Relaxed structures: R-3m YOF(0001) on F-43m BP(110)

5 cells of YOF(0001) on 4 of BP(110), with [10-10] along [1-10]; the film is strained by −2.4% and −4.3% in the plane and +3.5% along its normal. The learned potential PET-MAD placed the film on the substrate, for up to three pairs of terminations. DFT then relaxed up to 6 Å on each side of the interface, with the rest of the substrate held and the rest of the film rigid, and the same atoms of each slab alone.

The interface (56 B, 30 F, 30 O, 56 P and 30 Y atoms), relaxed in r2SCAN+rVV10:
202
Lattice="-6.4021 0 0 -3.201 -9.0539 0 0 0 56" pbc="T T F"
P -6.402 -7.967 7.321
P -3.201 -7.967 7.321
P -6.402 -3.44 7.321
P -3.201 -3.44 7.321
B -8.002 -7.024 7.792
B -4.801 -7.024 7.792
B -4.801 -2.498 7.792
B -1.599 -2.498 7.792
B -6.402 -9.05 9.04
B -3.201 -9.05 9.04
B -6.402 -4.523 9.04
B -3.201 -4.523 9.04
P -8.002 -5.627 9.063
P -4.801 -5.627 9.063
P -4.801 -1.1 9.063
P -1.6 -1.1 9.063
P -6.401 -7.926 10.66
P -3.2 -7.926 10.66
B -8.002 -6.792 10.673
B -4.801 -6.792 10.673
P -6.401 -3.399 10.66
P -3.2 -3.399 10.66
B -4.801 -2.265 10.673
B -1.599 -2.265 10.673
P -8.003 -5.659 12.267
P -4.802 -5.659 12.267
B -6.402 -4.527 12.267
B -3.201 -4.527 12.267
P -4.802 -1.132 12.267
P -1.601 -1.132 12.267
B -3.201 0 12.267
B 0 0 12.267
P -6.402 -7.922 13.867
P -3.201 -7.922 13.867
B -8.003 -6.79 13.867
B -4.802 -6.79 13.867
P -6.402 -3.395 13.867
P -3.201 -3.395 13.867
B -4.802 -2.264 13.867
B -1.601 -2.264 13.867
P -8.003 -5.659 15.468
P -4.802 -5.659 15.468
B -6.402 -4.527 15.468
B -3.201 -4.527 15.468
P -4.802 -1.132 15.468
P -1.601 -1.132 15.468
B -3.201 0 15.468
B 0 0 15.468
P -6.402 -7.922 17.068
P -3.201 -7.922 17.068
B -8.003 -6.79 17.068
B -4.802 -6.79 17.068
P -6.402 -3.395 17.068
P -3.201 -3.395 17.068
B -4.802 -2.264 17.068
B -1.601 -2.264 17.068
P -8.003 -5.659 18.669
P -4.802 -5.659 18.669
B -6.402 -4.527 18.669
B -3.201 -4.527 18.669
P -4.802 -1.132 18.669
P -1.601 -1.132 18.669
B -3.201 0 18.669
B 0 0 18.669
P -6.402 -7.922 20.269
P -3.201 -7.922 20.269
B -8.003 -6.79 20.269
B -4.802 -6.79 20.269
P -6.402 -3.395 20.269
P -3.201 -3.395 20.269
B -4.802 -2.264 20.269
B -1.601 -2.264 20.269
P -8.003 -5.659 21.87
P -4.802 -5.659 21.87
B -6.402 -4.527 21.87
B -3.201 -4.527 21.87
P -4.802 -1.132 21.87
P -1.601 -1.132 21.87
B -3.201 0 21.87
B 0 0 21.87
P -6.401 -7.917 23.47
P -3.2 -7.925 23.477
B -8.003 -6.79 23.467
B -4.8 -6.789 23.47
P -6.4 -3.393 23.469
P -3.2 -3.394 23.473
B -4.8 -2.261 23.474
B -1.599 -2.261 23.478
P -7.999 -5.669 25.076
P -4.803 -5.671 25.084
B -6.402 -4.533 25.061
B -3.199 -4.542 25.064
P -4.799 -1.129 25.081
P -1.6 -1.129 25.089
B -6.4 -0.003 25.081
B -3.2 -0.006 25.06
P -6.407 -7.928 26.692
P -3.196 -7.935 26.691
B -8.008 -6.82 26.661
B -4.796 -6.826 26.677
P -3.202 -3.363 26.668
P -6.401 -3.338 26.659
B -4.794 -2.251 26.685
B -1.608 -2.251 26.703
B -3.197 -4.775 27.912
B -6.4 -4.744 27.894
B -3.211 -0.273 28
P -7.983 -5.702 28.339
B -6.383 -0.035 28.257
P -4.816 -5.7 28.354
P -4.827 -1.227 28.401
P -1.575 -1.177 28.402
F -3.154 -8.339 29.527
F -6.387 -7.959 30.478
F -6.353 -4.29 30.546
F -3.163 -2.653 30.598
F -3.126 -6.041 30.747
Y -8.465 -7.845 31.594
Y -5.255 -6.167 31.561
Y -5.248 -2.602 31.605
Y -2.219 -0.719 31.562
Y -2.046 -4.298 31.673
O -4.328 -0.699 32.145
O -4.204 -8.049 32.155
O -0.961 -2.401 32.167
O -7.347 -6.118 32.263
O -4.218 -4.345 32.297
O -8.507 -7.923 33.909
O -5.274 -6.169 33.921
O -2.07 -4.292 33.921
O -5.303 -2.519 33.933
O -2.174 -0.708 33.882
Y -4.231 -7.966 34.491
Y -7.398 -6.132 34.541
Y -4.218 -4.336 34.545
Y -1.022 -2.479 34.515
Y -4.258 -0.697 34.525
F -6.364 -7.954 35.628
F -3.146 -6.135 35.622
F -6.354 -4.321 35.625
F -3.158 -2.505 35.63
F -6.383 -0.693 35.616
F -4.253 -7.94 36.997
F -7.454 -6.129 36.997
F -4.253 -4.318 36.997
F -1.052 -2.508 36.997
F -4.253 -0.697 36.997
Y -6.384 -7.94 38.098
Y -3.183 -6.129 38.098
Y -6.384 -4.319 38.098
Y -3.183 -2.508 38.098
Y -6.384 -0.697 38.098
O -8.505 -7.94 38.704
O -5.304 -6.129 38.704
O -2.103 -4.319 38.704
O -5.304 -2.508 38.704
O -2.103 -0.697 38.704
O -6.389 -7.94 40.425
O -3.188 -6.129 40.425
O -6.389 -4.319 40.425
O -3.188 -2.508 40.425
O -6.389 -0.697 40.425
Y -8.511 -7.94 41.033
Y -5.31 -6.13 41.033
Y -2.109 -4.319 41.033
Y -5.31 -2.508 41.033
Y -2.109 -0.697 41.033
F -4.239 -7.94 42.133
F -7.44 -6.129 42.133
F -4.239 -4.318 42.133
F -1.038 -2.508 42.133
F -4.239 -0.697 42.133
F -8.521 -7.94 43.497
F -5.32 -6.129 43.497
F -2.119 -4.318 43.497
F -5.32 -2.508 43.497
F -2.119 -0.697 43.497
Y -4.256 -7.939 44.609
Y -7.457 -6.129 44.609
Y -4.256 -4.318 44.609
Y -1.055 -2.507 44.609
Y -4.256 -0.696 44.609
O -6.377 -7.939 45.218
O -3.176 -6.129 45.218
O -6.377 -4.318 45.218
O -3.176 -2.507 45.218
O -6.377 -0.696 45.218
O -4.269 -7.94 46.913
O -7.47 -6.13 46.913
O -4.269 -4.319 46.913
O -1.068 -2.508 46.913
O -4.269 -0.697 46.913
Y -6.388 -7.94 47.533
Y -3.187 -6.129 47.533
Y -6.388 -4.318 47.533
Y -3.187 -2.508 47.533
Y -6.388 -0.697 47.533
F -8.535 -7.937 48.664
F -5.333 -6.127 48.664
F -2.132 -4.316 48.664
F -5.333 -2.505 48.664
F -2.132 -0.694 48.664

The strained slab of R-3m YOF(0001) alone (30 F, 30 O and 30 Y atoms), relaxed in r2SCAN+rVV10:
90
Lattice="-6.4021 0 0 -3.201 -9.0539 0 0 0 32" pbc="T T F"
F -6.343 -7.928 6.912
F -3.141 -6.117 6.912
F -6.343 -4.306 6.912
F -3.141 -2.496 6.912
F -6.342 -0.685 6.912
Y -8.489 -7.928 8.042
Y -5.288 -6.118 8.042
Y -2.087 -4.306 8.042
Y -5.288 -2.496 8.042
Y -2.087 -0.685 8.042
O -4.206 -7.928 8.658
O -7.407 -6.117 8.658
O -4.206 -4.307 8.657
O -1.005 -2.496 8.658
O -4.206 -0.685 8.658
O -8.502 -7.928 10.348
O -5.301 -6.117 10.348
O -2.099 -4.307 10.348
O -5.301 -2.496 10.348
O -2.099 -0.685 10.348
Y -4.22 -7.928 10.962
Y -7.421 -6.117 10.961
Y -4.22 -4.306 10.962
Y -1.019 -2.496 10.962
Y -4.22 -0.685 10.962
F -6.357 -7.928 12.063
F -3.156 -6.117 12.063
F -6.357 -4.306 12.063
F -3.156 -2.495 12.063
F -6.357 -0.685 12.063
F -4.25 -7.928 13.446
F -7.451 -6.117 13.446
F -4.25 -4.306 13.446
F -1.049 -2.496 13.446
F -4.25 -0.685 13.446
Y -6.381 -7.928 14.547
Y -3.18 -6.117 14.547
Y -6.381 -4.307 14.547
Y -3.18 -2.496 14.547
Y -6.381 -0.685 14.547
O -8.502 -7.928 15.153
O -5.301 -6.117 15.153
O -2.1 -4.307 15.153
O -5.301 -2.496 15.153
O -2.1 -0.685 15.153
O -6.386 -7.928 16.874
O -3.185 -6.117 16.874
O -6.386 -4.306 16.874
O -3.185 -2.496 16.874
O -6.386 -0.685 16.874
Y -8.508 -7.928 17.482
Y -5.307 -6.118 17.482
Y -2.106 -4.307 17.482
Y -5.307 -2.496 17.482
Y -2.106 -0.685 17.482
F -4.236 -7.928 18.582
F -7.437 -6.117 18.582
F -4.236 -4.306 18.582
F -1.035 -2.496 18.582
F -4.236 -0.685 18.582
F -8.518 -7.928 19.946
F -5.317 -6.117 19.946
F -2.116 -4.306 19.946
F -5.317 -2.496 19.946
F -2.116 -0.685 19.946
Y -4.253 -7.927 21.058
Y -7.454 -6.117 21.058
Y -4.253 -4.306 21.058
Y -1.052 -2.495 21.058
Y -4.253 -0.684 21.058
O -6.373 -7.928 21.667
O -3.172 -6.117 21.667
O -6.373 -4.306 21.667
O -3.172 -2.495 21.667
O -6.373 -0.684 21.667
O -4.266 -7.928 23.362
O -7.467 -6.118 23.362
O -4.266 -4.307 23.362
O -1.065 -2.496 23.362
O -4.266 -0.685 23.362
Y -6.385 -7.928 23.982
Y -3.184 -6.117 23.982
Y -6.385 -4.306 23.982
Y -3.184 -2.496 23.982
Y -6.385 -0.685 23.982
F -8.531 -7.925 25.113
F -5.33 -6.114 25.113
F -2.129 -4.304 25.113
F -5.33 -2.493 25.113
F -2.129 -0.682 25.113
